Relaxed structures from a DFT study of gaseous Ga(hfac); name: (hexafluoroacetylacetonato)gallium

They can include metastable forms and fragments. An ion may have rearranged or come apart. Learned potentials proposed many of the starting structures.

The neutral form of Ga(hfac) (5 C, 6 F, 1 Ga, 1 H and 2 O atoms, singlet), relaxed in ωB97X-D3(BJ):
15
pbc="F F F"
Ga -1.76 2.482 0.778
F 1.092 -0.666 -2.654
C 0.365 0.454 -2.514
F 1.128 1.493 -2.88
F -0.677 0.379 -3.355
C -0.14 0.657 -1.066
O -0.832 1.698 -0.917
C 0.203 -0.286 -0.09
C -0.236 -0.131 1.231
C 0.161 -1.194 2.283
F -0.94 -1.775 2.781
F 0.945 -2.156 1.772
F 0.823 -0.611 3.292
O -0.946 0.798 1.698
H 0.814 -1.143 -0.358

The cation of Ga(hfac) (5 C, 6 F, 1 Ga, 1 H and 2 O atoms, charge +1, doublet), relaxed in ωB97X-D3(BJ):
15
pbc="F F F"
Ga -2.442 0.778 -1.212
F -1.068 1.109 3.079
C -0.117 1.397 2.192
F 1.042 0.888 2.602
F -0.004 2.718 2.07
C -0.524 0.808 0.817
O -1.658 1.264 0.405
C 0.296 -0.105 0.155
C -0.04 -0.64 -1.088
C 0.9 -1.643 -1.806
F 1.95 -1.936 -1.045
F 0.219 -2.755 -2.071
F 1.316 -1.091 -2.946
O -1.102 -0.386 -1.774
H 1.232 -0.407 0.622

The anion of Ga(hfac) (5 C, 6 F, 1 Ga, 1 H and 2 O atoms, charge -1, doublet), relaxed in ωB97X-D3(BJ):
15
pbc="F F F"
Ga -1.724 2.347 0.728
F 1.128 -0.649 -2.638
C 0.366 0.464 -2.486
F 1.132 1.507 -2.911
F -0.637 0.362 -3.401
C -0.143 0.655 -1.084
O -0.887 1.741 -0.942
C 0.184 -0.262 -0.082
C -0.249 -0.144 1.241
C 0.155 -1.166 2.269
F -0.913 -1.78 2.849
F 0.933 -2.159 1.766
F 0.857 -0.622 3.301
O -1.012 0.819 1.735
H 0.81 -1.112 -0.346
